Relaxed crystal structures

ReFeP (Pnma), relaxed in r2SCAN+rVV10:
{"group": "Pnma", "cell": {"a": 5.699, "b": 3.735, "c": 6.507}, "sites": [["Re", "4c", 0.0322, 0.25, 0.1652], ["Fe", "4c", 0.1391, 0.25, 0.5677], ["P", "4c", 0.2665, 0.25, 0.8787]]}

CsFe2P2 (I4/mmm), relaxed in r2SCAN+rVV10:
{"group": "I4/mmm", "cell": {"a": 3.858, "c": 14.454}, "sites": [["Cs", "2a", 0, 0, 0], ["Fe", "4d", 0, 0.5, 0.25], ["P", "4e", 0, 0, 0.3335]]}

K2ReP2 (Ibam), relaxed in r2SCAN+rVV10:
{"group": "Ibam", "cell": {"a": 7, "b": 12.92, "c": 5.954}, "sites": [["Re", "4a", 0, 0, 0.25], ["P", "8j", 0.1773, 0.0961, 0], ["K", "8j", 0.1516, 0.3485, 0]]}

Na2ReP2 (Ibam), relaxed in r2SCAN+rVV10:
{"group": "Ibam", "cell": {"a": 6.248, "b": 11.893, "c": 5.828}, "sites": [["Re", "4a", 0, 0, 0.25], ["P", "8j", 0.2007, 0.1054, 0], ["Na", "8j", 0.1629, 0.3483, 0]]}

ReIn3P2 (P-6m2), relaxed in r2SCAN+rVV10:
{"group": "P-6m2", "cell": {"a": 3.219, "c": 13.968}, "sites": [["Re", "1a", 0, 0, 0], ["P", "2h", "1/3", "2/3", 0.1082], ["In", "2h", "1/3", "2/3", 0.3], ["In", "1f", "2/3", "1/3", 0.5]]}

ReAg3P2 (P-6m2), relaxed in PBEsol:
{"group": "P-6m2", "cell": {"a": 2.992, "c": 12.744}, "sites": [["Re", "1a", 0, 0, 0], ["P", "2h", "1/3", "2/3", 0.1296], ["Ag", "2h", "1/3", "2/3", 0.322], ["Ag", "1f", "2/3", "1/3", 0.5]]}

K3Re2P4 (Cm), relaxed in r2SCAN+rVV10:
{"group": "Cm", "cell": {"a": 13.408, "b": 5.767, "c": 7.139, "beta": 111.42}, "sites": [["Re", "4b", 0, 0.2507, 0], ["P", "2a", 0.0926, 0, 0.8763], ["P", "2a", 0.9058, 0, 0.1193], ["P", "2a", 0.6059, 0, 0.2377], ["P", "2a", 0.3944, 0, 0.7591], ["K", "2a", 0.3153, 0, 0.2146], ["K", "2a", 0.6641, 0, 0.748], ["K", "2a", 0.8622, 0, 0.5283]]}

ReSn2P2 (P-6m2), relaxed in PBEsol:
{"group": "P-6m2", "cell": {"a": 3.201, "c": 11.556}, "sites": [["Re", "1a", 0, 0, 0], ["P", "2h", "1/3", "2/3", 0.1312], ["Sn", "2h", "1/3", "2/3", 0.3625]]}

CsRe2P2 (I4/mmm), relaxed in r2SCAN+rVV10:
{"group": "I4/mmm", "cell": {"a": 3.801, "c": 15.352}, "sites": [["Cs", "2a", 0, 0, 0], ["Re", "4d", 0, 0.5, 0.25], ["P", "4e", 0, 0, 0.3485]]}
